Relaxed point defects in Be3Al2N4 (P63/mmc)

Each is one defect in a periodic cell, named by the atoms that it adds and removes. Nearby atoms may have rearranged, and its site needn't be the most stable one. Unless it was free, the lattice is the bulk crystal's, which may come from another functional.

F in place of one N atom (Al36Be54FN71, charge -3, atomic moments summing to 0.5 μB), loosely relaxed in r2SCAN:
162
Lattice="9.0311 0 0 4.5155 7.8211 0 0 0 19.4805" pbc="T T T"
N 3.019 0.125 0.015
N 4.728 2.584 0.085
N 3.226 5.024 0.082
N 10.334 7.765 0.059
Be 7.576 4.523 0.626
Be 8.151 2.003 0.693
Be 5.841 6.92 0.658
Be 3.158 1.851 0.77
Be 10.981 4.128 0.75
Be 4.605 4.223 0.816
Be 12.297 6.574 0.767
Be 8.961 7.005 0.783
Be 6.085 1.464 0.941
F 9.583 1.466 1.277
N 2.941 1.746 2.443
N 10.532 4.236 2.373
N 7.464 4.343 2.361
N 5.929 6.95 2.358
N 12.07 6.886 2.405
N 4.516 4.306 2.5
N 8.972 6.9 2.527
N 5.9 1.64 2.717
Al 10.295 2.426 2.836
Al 9.005 0.106 2.942
Al 7.499 2.551 2.859
Al 9.009 5.112 2.858
Al 5.999 5.23 2.931
Al 7.43 7.812 2.883
Al 4.417 2.588 3.004
Al 2.986 5.146 2.983
Al 10.54 7.693 2.952
Be 5.981 1.686 4.619
Be 9 1.697 4.648
Be 8.979 6.897 4.692
Be 2.933 1.733 4.824
N 9.001 5.15 4.836
N 7.466 7.793 4.849
N 4.445 2.583 4.902
N 7.457 2.591 4.861
N 10.501 2.591 4.892
Be 4.499 4.312 4.888
Be 7.495 4.296 4.863
Be 10.505 4.273 4.874
N 5.994 5.189 4.877
N 12.004 5.157 4.893
Be 5.965 6.929 4.929
N 10.509 7.724 4.874
N 13.491 7.727 4.925
Be 12.026 6.894 4.957
Al 4.498 2.564 6.806
Al 7.49 2.56 6.769
Al 10.489 2.568 6.806
Al 6.006 5.188 6.83
Al 9.009 5.202 6.784
Al 12.012 5.174 6.845
Al 7.515 7.804 6.791
Al 10.491 7.801 6.788
Al 13.514 7.819 6.834
N 2.982 1.715 7.321
N 5.996 1.704 7.343
N 8.992 1.725 7.348
N 4.5 4.314 7.314
N 7.517 4.313 7.291
N 10.499 4.318 7.314
N 6.006 6.938 7.295
N 9.001 6.928 7.33
N 12.004 6.926 7.302
Be 2.994 1.733 8.994
Be 6.008 1.732 8.998
Be 9.007 1.74 8.993
Be 4.516 4.312 9.004
Be 7.52 4.324 8.977
Be 10.524 4.339 8.997
Be 9.02 6.933 9.004
Be 12.009 6.935 8.991
Be 6.02 6.954 8.988
N 1.505 2.605 9.724
N 4.503 2.595 9.739
N 7.516 2.612 9.72
N 6.028 5.206 9.702
N 12.019 5.207 9.721
N 4.51 7.807 9.702
N 9.026 5.219 9.752
N 7.519 7.813 9.754
N 10.522 7.799 9.754
Be 1.497 0.888 10.478
Be 4.509 0.869 10.493
Be 7.529 0.867 10.462
Be 2.992 3.469 10.492
Be 6.053 3.475 10.48
Be 9.038 3.473 10.477
Be 4.516 6.089 10.457
Be 7.516 6.073 10.493
Be 10.529 6.087 10.509
N 1.504 0.897 12.136
N 7.547 0.886 12.095
N 6.047 3.49 12.131
N 9.055 3.482 12.117
N 4.531 6.087 12.101
N 4.527 0.885 12.196
N 3.016 3.486 12.165
N 7.524 6.092 12.194
N 10.55 6.097 12.227
Al 0.003 0.001 12.666
Al 2.996 0.029 12.654
Al 6.069 0.046 12.665
Al 4.545 2.646 12.671
Al 7.561 2.616 12.682
Al 10.537 2.627 12.717
Al 3.059 5.226 12.688
Al 6.003 5.215 12.699
Al 9.032 5.193 12.673
N 9.054 0.043 14.539
Be 4.539 0.893 14.548
Be 7.535 6.118 14.538
Be 10.552 6.123 14.47
N 3.018 0.041 14.605
N 6.06 0.041 14.613
N 1.545 2.608 14.641
N 4.574 2.624 14.596
N 7.58 2.609 14.561
N 6.073 5.232 14.612
N 9.048 5.279 14.589
N 12.042 5.256 14.606
Be 1.439 0.864 14.651
Be 7.659 0.943 14.723
Be 6.157 3.439 14.732
Be 3.046 3.494 14.722
Be 8.989 3.441 14.893
Be 4.539 6.228 14.886
Al 3.021 0.055 16.53
Al 6.062 0.059 16.524
Al 4.605 2.615 16.5
Al 6.091 5.225 16.508
Al 9.058 5.338 16.476
Al 12.01 5.272 16.503
Al 1.576 2.627 16.566
N 3.11 3.523 16.92
N 9.136 3.589 16.892
N 4.545 6.055 16.9
N 6.06 3.507 17.031
N 7.54 6.15 17.042
N 4.538 0.902 17.056
N 10.549 6.152 17.112
N 1.546 0.922 17.16
N 7.503 0.864 17.256
Al 7.63 2.658 17.293
Al 4.544 7.794 17.403
Be 3.174 3.547 18.629
Be 9.185 3.843 18.702
Be 4.547 5.808 18.707
Be 7.531 6.216 18.715
Be 10.205 6.288 18.739
Be 4.571 0.921 18.764
Be 1.892 1.201 18.764
Be 6.094 3.579 18.795
Be 7.326 0.464 18.984
N 7.77 3.157 19.12
N 1.892 2.786 19.279
N 4.358 7.392 19.267
N 6.035 5.254 19.449
N 8.948 5.458 19.429
